Relaxed crystal structures

ZrSnN2 (R-3m), relaxed in HSE06:
{"group": "R-3m", "cell": {"a": 3.295, "c": 17.965}, "sites": [["Zr", "3a", 0, 0, 0], ["Sn", "3b", 0, 0, 0.5], ["N", "6c", 0, 0, 0.2684]]}

ZrSnN2 (R3m), relaxed in HSE06:
{"group": "R3m", "cell": {"a": 3.31, "c": 21.045}, "sites": [["Zr", "3a", 0, 0, 0], ["Sn", "3a", 0, 0, 0.5293], ["N", "3a", 0, 0, 0.2562], ["N", "3a", 0, 0, 0.7017]]}

ZrTiN2 (P63/mmc), relaxed in HSE06:
{"group": "P6_3/mmc", "cell": {"a": 3.097, "c": 10.294}, "sites": [["Zr", "2a", 0, 0, 0], ["Ti", "2d", "1/3", "2/3", 0.75], ["N", "4f", "1/3", "2/3", 0.1259]]}

ZrN (P63/mmc), relaxed in HSE06:
{"group": "P6_3/mmc", "cell": {"a": 3.201, "c": 10.72}, "sites": [["Zr", "2a", 0, 0, 0], ["Zr", "2d", "1/3", "2/3", 0.75], ["N", "4f", "1/3", "2/3", 0.1182]]}

Zr3Nb2N6 (P63/mmc), relaxed in HSE06:
{"group": "P6_3/mmc", "cell": {"a": 6.188, "c": 15.705}, "sites": [["Zr", "12k", 0.8296, 0.6592, 0.0817], ["Nb", "2b", 0, 0, 0.25], ["Nb", "6h", 0.4959, -0.0082, 0.25], ["N", "2a", 0, 0, 0], ["N", "6g", 0.5, 0, 0], ["N", "4f", "2/3", "1/3", 0.1663], ["N", "12k", 0.1626, 0.3252, 0.169]]}

Zr2MoN4 (Pnma), relaxed in HSE06:
{"group": "Pnma", "cell": {"a": 9.597, "b": 3.124, "c": 10.667}, "sites": [["Mo", "4c", 0.0532, 0.25, 0.094], ["Zr", "4c", 0.1085, 0.25, 0.593], ["Zr", "4c", 0.2368, 0.25, 0.8422], ["N", "4c", 0.0083, 0.25, 0.7875], ["N", "4c", 0.2568, 0.25, 0.2037], ["N", "4c", 0.3488, 0.25, 0.4873], ["N", "4c", 0.3991, 0.25, 0.9651]]}

Zr2TiN4 (Pnma), relaxed in HSE06:
{"group": "Pnma", "cell": {"a": 9.521, "b": 3.171, "c": 10.638}, "sites": [["Ti", "4c", 0.072, 0.25, 0.1263], ["Zr", "4c", 0.1112, 0.25, 0.5933], ["Zr", "4c", 0.2243, 0.25, 0.8572], ["N", "4c", -0.0015, 0.25, 0.7847], ["N", "4c", 0.2597, 0.25, 0.208], ["N", "4c", 0.3585, 0.25, 0.4834], ["N", "4c", 0.3983, 0.25, 0.9679]]}

Zr2TiN4 (Pnma), relaxed in HSEsol:
{"group": "Pnma", "cell": {"a": 9.412, "b": 3.157, "c": 10.591}, "sites": [["Ti", "4c", 0.0694, 0.25, 0.1243], ["Zr", "4c", 0.1123, 0.25, 0.5928], ["Zr", "4c", 0.2265, 0.25, 0.8544], ["N", "4c", -0.0019, 0.25, 0.7844], ["N", "4c", 0.2598, 0.25, 0.2066], ["N", "4c", 0.3595, 0.25, 0.482], ["N", "4c", 0.3984, 0.25, 0.9676]]}

MgZr4N6 (C2/m), relaxed in HSE06:
{"group": "C2/m", "cell": {"a": 5.461, "b": 9.886, "c": 5.444, "beta": 107.28}, "sites": [["Zr", "4g", 0, 0.1635, 0], ["Zr", "4h", 0, 0.6601, 0.5], ["Mg", "2c", 0, 0, 0.5], ["N", "4i", 0.2314, 0, 0.266], ["N", "8j", 0.2587, 0.3075, 0.2549]]}

Zr4NbN7 (C2/m), relaxed in HSE06:
{"group": "C2/m", "cell": {"a": 10.198, "b": 3.094, "c": 9.191, "beta": 104.88}, "sites": [["Zr", "4i", 0.3114, 0, 0.1957], ["Zr", "4i", 0.1119, 0, 0.4142], ["Nb", "2a", 0, 0, 0], ["N", "4i", 0.3529, 0, 0.949], ["N", "4i", 0.264, 0, 0.6471], ["N", "4i", 0.0432, 0, 0.7943], ["N", "2d", 0, 0.5, 0.5]]}

Zr4TaN7 (C2/m), relaxed in HSE06:
{"group": "C2/m", "cell": {"a": 10.205, "b": 3.093, "c": 9.2, "beta": 104.93}, "sites": [["Zr", "4i", 0.3113, 0, 0.1962], ["Zr", "4i", 0.1118, 0, 0.4143], ["Ta", "2a", 0, 0, 0], ["N", "4i", 0.3531, 0, 0.9492], ["N", "4i", 0.264, 0, 0.6469], ["N", "4i", 0.0433, 0, 0.7941], ["N", "2d", 0, 0.5, 0.5]]}

Zr4TaN7 (C2), relaxed in HSEsol:
{"group": "C2", "cell": {"a": 10.173, "b": 3.086, "c": 9.126, "beta": 105.11}, "sites": [["Zr", "4c", 0.3114, 0.99, 0.1973], ["Zr", "4c", 0.1117, -0.0112, 0.4142], ["Ta", "2a", 0, 0.0658, 0], ["N", "4c", 0.3503, 0.9921, 0.9482], ["N", "4c", 0.2639, -0.0076, 0.6468], ["N", "4c", 0.0431, -0.0058, 0.7948], ["N", "2b", 0, 0.492, 0.5]]}
